Relaxed structures: I4/mmm Ca4P2O(001) on Fm-3m NaCl(100)

4 cells of Ca4P2O(001) on 5 of NaCl(100), with [100] along [01-3]; the film is strained by −2.1% and −2.1% in the plane and +1.2% along its normal. The learned potential PET-MAD placed the film on the substrate, for up to three pairs of terminations. DFT then relaxed up to 6 Å on each side of the interface, with the rest of the substrate held and the rest of the film rigid, and the same atoms of each slab alone.

The interface (48 Ca, 35 Cl, 35 Na, 12 O and 24 P atoms), relaxed in r2SCAN+rVV10:
154
Lattice="3.9255 7.8509 0 -7.8509 3.9255 0 0 0 53.76" pbc="T T F"
Cl -1.96 1.96 6.895
Cl -5.885 5.886 6.895
Cl -1.96 5.886 6.895
Cl 1.966 5.886 6.895
Cl -1.96 9.811 6.895
Na -7.848 3.925 7.001
Na -3.922 3.925 7.001
Na 0.003 3.924 7.001
Na -3.922 7.85 7.001
Na 0.003 7.85 7.001
Na -1.952 1.968 9.709
Cl -7.848 3.925 9.74
Cl -3.923 3.925 9.74
Cl 0.002 3.925 9.74
Na -5.877 5.893 9.709
Na -1.952 5.893 9.709
Na 1.974 5.893 9.709
Cl -3.923 7.85 9.74
Cl 0.003 7.85 9.74
Na -1.952 9.819 9.709
Na 0 0 12.507
Cl -1.963 1.963 12.507
Na -3.926 3.925 12.507
Na 0 3.925 12.507
Cl -5.888 5.888 12.507
Cl -1.963 5.888 12.507
Cl 1.963 5.888 12.507
Na -3.925 7.851 12.507
Na 0 7.851 12.507
Cl -1.963 9.814 12.507
Cl 0 0 15.283
Na -1.963 1.963 15.283
Cl -3.926 3.925 15.283
Cl 0 3.925 15.283
Na -5.888 5.888 15.283
Na -1.963 5.888 15.283
Na 1.963 5.888 15.283
Cl -3.925 7.851 15.283
Cl 0 7.851 15.283
Na -1.963 9.814 15.283
Na 0 0 18.059
Cl -1.963 1.963 18.059
Na -3.926 3.925 18.059
Na 0 3.925 18.059
Cl -5.888 5.888 18.059
Cl -1.963 5.888 18.059
Cl 1.963 5.888 18.059
Na -3.925 7.851 18.059
Na 0 7.851 18.059
Cl -1.963 9.814 18.059
Na -1.87 1.954 20.841
Cl -3.906 3.84 20.816
Na -1.971 5.917 20.756
Na 1.954 5.959 20.842
Cl -4.019 7.851 20.845
Cl 0.064 3.936 20.855
Na -5.879 5.805 20.875
Cl 0.015 7.925 20.868
Na -2.031 9.783 20.871
Cl -3.915 11.759 20.904
Cl -2.016 5.969 23.377
Na -3.686 3.79 23.491
Na 0.007 4.194 23.57
Na -4.18 7.72 23.602
Na -0.098 8.018 23.647
Cl -1.648 2.082 23.742
Cl -5.705 5.54 23.755
Cl 1.834 6.106 23.751
Cl -2.198 9.62 23.756
Na -3.874 11.712 24.092
Ca -0.966 2.668 26.566
Ca -4.864 4.872 26.551
Ca 1.216 6.561 26.574
Ca -2.658 8.739 26.553
P -5.717 7.683 27.028
P 0.148 9.606 27.026
P -1.791 5.68 27.053
P -3.78 11.604 27.055
O -4.765 4.741 29.038
O -0.846 2.745 29.063
Ca -2.805 3.744 29.084
Ca 0.134 4.713 29.099
Ca -6.72 5.727 29.13
Ca -3.741 6.686 29.085
O 1.148 6.663 29.084
Ca -0.813 7.654 29.097
Ca 2.112 8.63 29.136
O -2.768 8.657 29.059
Ca -4.744 9.605 29.129
Ca -1.802 10.623 29.12
P -1.807 5.701 31.204
P -5.732 7.664 31.204
P 0.156 9.627 31.204
P -3.769 11.589 31.204
Ca -0.827 2.757 31.762
Ca -4.752 4.72 31.762
Ca 1.136 6.683 31.762
Ca -2.789 8.645 31.762
Ca -1.808 5.702 34.084
Ca -5.734 7.664 34.084
Ca 0.154 9.627 34.084
Ca -3.771 11.59 34.084
P -0.827 2.756 34.644
P -4.752 4.719 34.644
P 1.136 6.682 34.644
P -2.79 8.644 34.644
Ca -2.789 3.739 36.72
Ca 0.154 4.72 36.72
Ca -6.715 5.702 36.72
O -1.809 5.702 36.719
Ca -3.771 6.683 36.72
O -5.734 7.665 36.719
Ca -0.827 7.664 36.72
Ca 2.117 8.646 36.72
Ca -4.752 9.627 36.72
O 0.154 9.628 36.719
Ca -1.809 10.608 36.72
O -3.771 11.59 36.719
P -0.825 2.757 38.796
P -4.751 4.72 38.796
P 1.138 6.682 38.796
P -2.788 8.645 38.796
Ca -1.808 5.701 39.355
Ca -5.733 7.664 39.355
Ca 0.155 9.627 39.355
Ca -3.771 11.589 39.355
Ca -0.827 2.758 41.677
Ca -4.753 4.72 41.677
Ca 1.136 6.683 41.677
Ca -2.79 8.646 41.677
P -1.808 5.7 42.236
P -5.734 7.663 42.236
P 0.155 9.626 42.236
P -3.771 11.589 42.236
Ca -2.792 3.739 44.323
Ca 0.152 4.72 44.32
Ca -6.718 5.702 44.323
Ca -3.773 6.683 44.32
Ca -0.83 7.665 44.323
Ca 2.115 8.645 44.32
Ca -4.755 9.627 44.323
Ca -1.81 10.608 44.32
O -0.828 2.756 44.361
O -4.754 4.719 44.361
O 1.135 6.682 44.361
O -2.791 8.645 44.361
P -1.809 5.699 46.413
P -5.735 7.662 46.413
P 0.154 9.625 46.413
P -3.772 11.588 46.413
Ca -0.83 2.762 46.873
Ca -4.755 4.724 46.873
Ca 1.133 6.687 46.873
Ca -2.792 8.65 46.873

The strained slab of I4/mmm Ca4P2O(001) alone (48 Ca, 12 O and 24 P atoms), relaxed in r2SCAN+rVV10:
84
Lattice="3.9255 7.8509 0 -7.8509 3.9255 0 0 0 33.6" pbc="T T F"
Ca -0.819 2.751 6.668
Ca -4.747 4.714 6.669
Ca 1.142 6.678 6.668
Ca -2.783 8.639 6.668
P -1.801 5.696 7.119
P -5.727 7.658 7.119
P 0.161 9.62 7.119
P -3.765 11.583 7.119
O -0.82 2.751 9.134
O -4.746 4.714 9.131
O 1.143 6.676 9.138
O -2.783 8.639 9.136
Ca -2.79 3.718 9.196
Ca 0.148 4.721 9.197
Ca -6.701 5.709 9.198
Ca -3.75 6.669 9.197
Ca -0.813 7.671 9.198
Ca 2.138 8.632 9.198
Ca -4.753 9.606 9.197
Ca -1.815 10.608 9.198
P -1.801 5.695 11.288
P -5.726 7.658 11.288
P 0.162 9.62 11.288
P -3.763 11.583 11.288
Ca -0.821 2.751 11.846
Ca -4.746 4.713 11.846
Ca 1.142 6.676 11.846
Ca -2.783 8.639 11.846
Ca -1.803 5.695 14.168
Ca -5.728 7.658 14.168
Ca 0.16 9.621 14.168
Ca -3.765 11.584 14.168
P -0.821 2.75 14.728
P -4.746 4.713 14.728
P 1.142 6.675 14.728
P -2.784 8.638 14.728
Ca -2.783 3.733 16.804
Ca 0.16 4.714 16.804
Ca -6.709 5.695 16.804
O -1.803 5.696 16.803
Ca -3.766 6.676 16.804
O -5.728 7.659 16.803
Ca -0.821 7.658 16.804
Ca 2.123 8.639 16.804
Ca -4.746 9.621 16.804
O 0.16 9.621 16.803
Ca -1.803 10.602 16.804
O -3.765 11.584 16.803
P -0.819 2.751 18.88
P -4.745 4.713 18.88
P 1.143 6.676 18.88
P -2.782 8.639 18.88
Ca -1.802 5.695 19.439
Ca -5.728 7.658 19.439
Ca 0.161 9.62 19.439
Ca -3.765 11.583 19.439
Ca -0.821 2.751 21.76
Ca -4.747 4.714 21.76
Ca 1.142 6.677 21.76
Ca -2.784 8.639 21.76
P -1.802 5.694 22.32
P -5.728 7.657 22.32
P 0.16 9.62 22.32
P -3.765 11.582 22.32
O -0.822 2.75 24.445
Ca -2.786 3.733 24.407
O -4.748 4.713 24.445
Ca 0.158 4.714 24.404
Ca -6.712 5.696 24.407
Ca -3.767 6.676 24.404
O 1.141 6.676 24.445
Ca -0.824 7.658 24.407
O -2.785 8.638 24.445
Ca 2.121 8.639 24.404
Ca -4.749 9.621 24.407
Ca -1.804 10.602 24.404
P -1.803 5.693 26.497
P -5.729 7.656 26.497
P 0.16 9.619 26.497
P -3.766 11.581 26.497
Ca -0.824 2.756 26.956
Ca -4.749 4.718 26.956
Ca 1.139 6.681 26.956
Ca -2.787 8.644 26.956
